Relaxed crystal structures

AgZrO3 (I4/mmm), relaxed in r2SCAN:
{"group": "I4/mmm", "cell": {"a": 3.71, "c": 17.78}, "sites": [["Ag", "4c", 0, 0.5, 0], ["Zr", "4e", 0, 0, 0.1794], ["O", "4d", 0, 0.5, 0.25], ["O", "8g", 0, 0.5, 0.1124]]}

AgZrO3 (Im-3), relaxed in r2SCAN:
{"group": "Im-3", "cell": {"a": 7.947}, "sites": [["Ag", "2a", 0, 0, 0], ["Ag", "6b", 0, 0.5, 0.5], ["Zr", "8c", 0.25, 0.25, 0.25], ["O", "24g", 0.3056, 0.1809, 0]]}

AgZrO3 (P21), relaxed in r2SCAN:
{"group": "P2_1", "cell": {"a": 5.931, "b": 3.485, "c": 48.819, "beta": 89.37}, "sites": [["Ag", "2a", 0.4237, 0.7506, 0.0269], ["Ag", "2a", 0.9239, 0.2506, 0.0269], ["Ag", "2a", 0.2714, 0.252, 0.0808], ["Ag", "2a", 0.7714, 0.75, 0.0807], ["Ag", "2a", 0.1229, 0.7581, 0.1345], ["Ag", "2a", 0.6203, 0.2555, 0.1349], ["Ag", "2a", 0.9625, 0.2589, 0.1864], ["Ag", "2a", 0.4689, 0.758, 0.1904], ["O", "2a", 0.1935, 0.0823, 0.0039], ["O", "2a", 0.6541, 0.4192, 0.0499], ["O", "2a", 1.0412, 0.9194, 0.0578], ["O", "2a", 0.5026, 0.5817, 0.1038], ["O", "2a", 0.8871, 0.0783, 0.1117], ["O", "2a", 0.3607, 0.4529, 0.1579], ["O", "2a", 0.7328, 0.9264, 0.1663], ["O", "2a", 0.1932, 0.5668, 0.2079], ["Zr", "2a", 0.7674, -0.06, 0.2604], ["Zr", "2a", 0.2529, 0.4462, 0.2479], ["Zr", "2a", 1.0523, -0.0565, 0.3308], ["Zr", "2a", 0.5351, 0.4434, 0.3178], ["Zr", "2a", 0.3353, -0.0565, 0.4011], ["Zr", "2a", 0.8175, 0.4435, 0.3879], ["Zr", "2a", 0.6178, -0.0565, 0.4715], ["Zr", "2a", 0.0999, 0.4435, 0.4582], ["O", "2a", 0.5328, 0.4448, 0.2751], ["O", "2a", 1.1325, -0.0568, 0.2653], ["O", "2a", 0.8857, 0.4385, 0.2427], ["O", "2a", 0.4983, -0.04, 0.2315], ["O", "2a", 0.8138, 0.4437, 0.3454], ["O", "2a", 0.4155, -0.0565, 0.3353], ["O", "2a", 0.1718, 0.4435, 0.3133], ["O", "2a", 0.772, -0.056, 0.3032], ["O", "2a", 0.0964, 0.4435, 0.4157], ["O", "2a", 0.6985, -0.0565, 0.4055], ["O", "2a", 0.4542, 0.4435, 0.3836], ["O", "2a", 1.0562, -0.0564, 0.3734], ["O", "2a", 0.3787, 0.4435, 0.486], ["O", "2a", 0.981, -0.0565, 0.4758], ["O", "2a", 0.7366, 0.4435, 0.4539], ["O", "2a", 0.3388, -0.0565, 0.4437]]}

AgZrO3 (P21), relaxed in r2SCAN:
{"group": "P2_1", "cell": {"a": 5.522, "b": 3.486, "c": 52.354, "beta": 90.84}, "sites": [["Zr", "2a", 0.2417, 0.2547, 0.0118], ["O", "2a", 0.0456, 0.7547, 0.0165], ["O", "2a", 0.5216, 0.7547, 0.0189], ["Zr", "2a", 0.0769, 0.2547, 0.0827], ["Zr", "2a", 0.5934, 0.7547, 0.0593], ["O", "2a", 0.7896, 0.2547, 0.0545], ["O", "2a", 0.3137, 0.2547, 0.0521], ["O", "2a", 0.8807, 0.7547, 0.0876], ["O", "2a", 0.3566, 0.7547, 0.0899], ["Zr", "2a", 0.9111, 0.2549, 0.1536], ["Zr", "2a", 0.4273, 0.7548, 0.1304], ["O", "2a", 0.6239, 0.2548, 0.1255], ["O", "2a", 0.1484, 0.2546, 0.1231], ["O", "2a", 0.7146, 0.7548, 0.1586], ["O", "2a", 0.1898, 0.7544, 0.161], ["Zr", "2a", 0.7419, 0.25, 0.2242], ["Zr", "2a", 0.2571, 0.753, 0.2017], ["O", "2a", 0.4545, 0.2522, 0.1965], ["O", "2a", -0.0189, 0.256, 0.1941], ["O", "2a", 0.544, 0.7509, 0.2297], ["O", "2a", 0.0176, 0.7606, 0.2321], ["Zr", "2a", 0.0662, 0.7646, 0.274], ["O", "2a", 0.269, 0.2674, 0.2679], ["O", "2a", 0.8139, 0.2455, 0.2646], ["O", "2a", 0.315, 0.757, 0.3063], ["O", "2a", 0.8409, 0.6921, 0.305], ["Ag", "2a", 0.5576, 0.4552, 0.2875], ["Ag", "2a", 0.7462, -0.0202, 0.3389], ["Ag", "2a", 0.2263, 0.4391, 0.339], ["O", "2a", 0.6331, 0.2903, 0.3713], ["O", "2a", 0.1314, 0.12, 0.3714], ["Ag", "2a", 0.9191, 0.4556, 0.3933], ["Ag", "2a", 0.4197, -0.0437, 0.3932], ["O", "2a", 0.2062, 0.6236, 0.4153], ["O", "2a", 0.706, 0.7901, 0.4153], ["Ag", "2a", 0.0853, -0.043, 0.4466], ["Ag", "2a", 0.5848, 0.4575, 0.4466], ["O", "2a", 0.9637, 0.2893, 0.4779], ["O", "2a", 0.4637, 0.1244, 0.4779], ["Ag", "2a", 0.25, 0.4568, 0.5]]}

AgZrO3 (Pc), relaxed in r2SCAN:
{"group": "Pc", "cell": {"a": 5.156, "b": 37.752, "c": 5.338, "beta": 100.15}, "sites": [["O", "2a", 0.0826, 0.0119, 0.3514], ["O", "2a", 0.5638, 0.0011, 0.0303], ["Zr", "2a", 0.2897, 0.0287, 0.7181], ["Zr", "2a", 0.737, 0.0406, 0.3004], ["O", "2a", 0.9425, 0.0572, 0.6683], ["O", "2a", 0.9431, 0.0814, 0.1691], ["O", "2a", 0.4624, 0.0683, 0.9882], ["O", "2a", 0.4614, 0.0701, 0.4873], ["Zr", "2a", 0.7362, 0.098, 0.7993], ["Zr", "2a", 0.2914, 0.1096, 0.216], ["O", "2a", 0.0857, 0.1257, 0.8467], ["O", "2a", 0.0842, 0.1513, 0.3455], ["O", "2a", 0.563, 0.137, 0.5275], ["O", "2a", 0.564, 0.1401, 0.029], ["Zr", "2a", 0.2862, 0.1672, 0.7154], ["Zr", "2a", 0.7393, 0.1792, 0.3054], ["O", "2a", 0.9344, 0.1941, 0.6812], ["O", "2a", 0.9269, 0.2241, 0.1943], ["O", "2a", 0.4585, 0.2068, 0.9881], ["O", "2a", 0.4569, 0.2079, 0.4841], ["Zr", "2a", 0.7256, 0.2391, 0.7884], ["Zr", "2a", 0.2931, 0.2452, 0.1898], ["O", "2a", 0.5204, 0.2757, 0.4923], ["O", "2a", 0.558, 0.2782, 0.0125], ["Ag", "2a", 0.2768, 0.3136, 0.7474], ["Ag", "2a", 0.747, 0.308, 0.3001], ["O", "2a", -0.0275, 0.3329, 0.0837], ["O", "2a", -0.065, 0.3441, 0.5567], ["Ag", "2a", 0.2424, 0.3653, 0.3255], ["Ag", "2a", 0.7359, 0.3635, 0.8228], ["O", "2a", 0.5156, 0.3852, 0.0725], ["O", "2a", 0.5116, 0.3988, 0.5776], ["Ag", "2a", 0.2559, 0.419, 0.8276], ["Ag", "2a", 0.7594, 0.4179, 0.3284], ["O", "2a", 0.0059, 0.4387, 0.0811], ["O", "2a", 0.003, 0.4527, 0.5761], ["Ag", "2a", 0.2494, 0.473, 0.3295], ["Ag", "2a", 0.7491, 0.4727, 0.8293], ["O", "2a", 0.4925, 0.4929, 0.0803], ["O", "2a", 0.07, 0.2619, 0.845]]}

AgZrO3 (P-1), relaxed in r2SCAN:
{"group": "P-1", "cell": {"a": 5.275, "b": 5.292, "c": 37.115, "alpha": 89.9, "beta": 88.97, "gamma": 89.87}, "sites": [["Ag", "2i", 0.1936, 0.0745, 0.1917], ["Ag", "2i", 0.2314, 0.5684, 0.1365], ["Ag", "2i", 0.2363, 0.0347, 0.082], ["Ag", "2i", 0.2467, 0.5104, 0.0271], ["Ag", "2i", 0.2534, 0.9883, 0.9725], ["Ag", "2i", 0.264, 0.9296, 0.8634], ["Ag", "2i", 0.2661, 0.4628, 0.9175], ["Ag", "2i", 0.294, 0.3985, 0.8079], ["Zr", "2i", 0.0344, 0.0498, 0.3259], ["Zr", "2i", 0.0447, 0.5549, 0.2605], ["Zr", "2i", 0.1724, 0.043, 0.4623], ["Zr", "2i", 0.1912, 0.5441, 0.4013], ["Zr", "2i", 0.3091, 0.042, 0.5986], ["Zr", "2i", 0.3277, 0.5418, 0.5377], ["Zr", "2i", 0.4533, 0.0447, 0.7315], ["Zr", "2i", 0.4654, 0.5391, 0.6742], ["O", "2i", 0.0074, 0.7017, 0.8909], ["O", "2i", 0.0142, 0.2482, 1], ["O", "2i", 0.0374, 0.8452, 0.3738], ["O", "2i", 0.0456, 0.6423, 0.7835], ["O", "2i", 0.048, 0.1969, 0.8905], ["O", "2i", 0.0551, 0.7399, 0.5753], ["O", "2i", 0.0808, 0.2584, 0.5611], ["O", "2i", 0.1683, 0.1659, 0.7667], ["O", "2i", 0.1753, 0.8441, 0.5102], ["O", "2i", 0.191, 0.3444, 0.3531], ["O", "2i", 0.1979, 0.7407, 0.7108], ["O", "2i", 0.2127, 0.2572, 0.6985], ["O", "2i", 0.2906, 0.7692, 0.3053], ["O", "2i", 0.3037, 0.2583, 0.2854], ["O", "2i", 0.3146, 0.8448, 0.6464], ["O", "2i", 0.3248, 0.3441, 0.49], ["O", "2i", 0.3359, 0.7442, 0.2365], ["O", "2i", 0.4181, 0.759, 0.4387], ["O", "2i", 0.4444, 0.2415, 0.4249], ["O", "2i", 0.4586, 0.346, 0.626], ["O", "2i", 0.4635, 0.6453, 0.8407], ["O", "2i", 0.4791, 0.7716, 0.0544], ["O", "2i", 0.4785, 0.8405, 0.1624], ["O", "2i", 0.4889, 0.725, 0.9452]]}

AgZrO3 (P21/c), relaxed in r2SCAN:
{"group": "P2_1/c", "cell": {"a": 24.55, "b": 3.451, "c": 11.921, "beta": 99.94}, "sites": [["Ag", "4e", 0.0534, 0.0231, 0.4607], ["Ag", "4e", 0.0534, 0.211, 0.7118], ["Ag", "4e", 0.1578, 0.5535, 0.8883], ["Ag", "4e", 0.1597, 0.6571, 0.6395], ["Zr", "4e", 0.2724, 0.2432, 0.072], ["Zr", "4e", 0.3001, 0.741, 0.3393], ["Zr", "4e", 0.4156, 0.2486, 0.2676], ["Zr", "4e", 0.4423, 0.7497, 0.0362], ["O", "4e", 0.0239, 0.5552, 0.3431], ["O", "4e", 0.0806, 0.4974, 0.5807], ["O", "4e", 0.1319, -0.0174, 0.7614], ["O", "4e", 0.1884, 0.1631, 0.0205], ["O", "4e", 0.2441, 0.7326, 0.18], ["O", "4e", 0.262, 0.2402, 0.3837], ["O", "4e", 0.3086, 0.7497, 0.0237], ["O", "4e", 0.3294, 0.2444, 0.233], ["O", "4e", 0.3863, 0.7463, 0.3752], ["O", "4e", 0.4065, 0.2497, 0.0825], ["O", "4e", 0.4514, 0.749, 0.2213], ["O", "4e", 0.4717, 0.249, 0.4283]]}

AgZrO3 (P21), relaxed in r2SCAN:
{"group": "P2_1", "cell": {"a": 6.072, "b": 3.505, "c": 47.078, "beta": 95.4}, "sites": [["Ag", "2a", 0.1219, -0.0027, 0.0265], ["Ag", "2a", 0.6218, 0.9977, 0.0264], ["Ag", "2a", 0.365, 0.5, 0.0795], ["Ag", "2a", 0.8649, 0.4986, 0.0793], ["Ag", "2a", 0.6044, -0.0025, 0.1326], ["Ag", "2a", 0.1058, 0.9952, 0.1324], ["Ag", "2a", 0.8429, 0.4652, 0.1828], ["Ag", "2a", 0.3417, 0.4953, 0.1862], ["O", "2a", 0.3714, 0.6282, 0.0157], ["O", "2a", 0.8725, 0.3668, 0.0372], ["O", "2a", 0.6145, 0.8674, 0.0685], ["O", "2a", 0.116, 0.1315, 0.0904], ["O", "2a", 0.8549, 0.6302, 0.1213], ["O", "2a", 0.3544, 0.3634, 0.1444], ["O", "2a", 0.0909, 0.8541, 0.174], ["O", "2a", 0.5923, 0.1416, 0.1993], ["Zr", "2a", 0.6015, 0.1186, 0.2435], ["Zr", "2a", 0.0939, 0.6168, 0.2562], ["Zr", "2a", 0.3627, 0.1116, 0.3158], ["Zr", "2a", 0.8519, 0.6124, 0.3275], ["Zr", "2a", 0.1199, 0.1121, 0.3873], ["Zr", "2a", 0.6094, 0.6121, 0.3988], ["Zr", "2a", 0.8768, 0.1121, 0.4586], ["Zr", "2a", 0.3664, 0.6121, 0.4701], ["O", "2a", 0.3551, 0.6141, 0.2289], ["O", "2a", 0.9637, 0.116, 0.2383], ["O", "2a", 0.735, 0.6166, 0.2608], ["O", "2a", 0.3412, 0.1093, 0.2718], ["O", "2a", 0.1146, 0.6119, 0.3001], ["O", "2a", 0.721, 0.1124, 0.3106], ["O", "2a", 0.4933, 0.612, 0.3328], ["O", "2a", 0.0998, 0.112, 0.3433], ["O", "2a", 0.8724, 0.6121, 0.3714], ["O", "2a", 0.4783, 0.1121, 0.3819], ["O", "2a", 0.2509, 0.6121, 0.4042], ["O", "2a", 0.8568, 0.1121, 0.4147], ["O", "2a", 0.6295, 0.6121, 0.4428], ["O", "2a", 0.2352, 0.1121, 0.4532], ["O", "2a", 0.008, 0.6121, 0.4755], ["O", "2a", 0.6136, 0.1121, 0.4859]]}
